Relaxed structures from a DFT study of gaseous LuH3; name: lutetium trihydride

They can include metastable forms and fragments. An ion may have rearranged or come apart. Learned potentials proposed many of the starting structures.

The neutral form of LuH3 (3 H and 1 Lu atoms, singlet), relaxed in ωB97X-D3(BJ):
4
pbc="F F F"
Lu -0.004 0 -0.003
H 0.941 -1.141 -1.265
H 0.022 1.932 -0.229
H -0.959 -0.791 1.497

The cation of LuH3 (3 H and 1 Lu atoms, charge +1, doublet), relaxed in ωB97X-D3(BJ):
4
pbc="F F F"
Lu -0.74 0.419 -1.271
H 0.765 -0.481 0.691
H -1.179 0.844 0.464
H 1.154 -0.781 0.117

The anion of LuH3 (3 H and 1 Lu atoms, charge -1, doublet), relaxed in ωB97X-D3(BJ):
4
pbc="F F F"
Lu -0.497 0.187 -0.131
H 0.234 -0.995 -1.56
H 0.8 1.682 0.131
H -0.537 -0.874 1.56
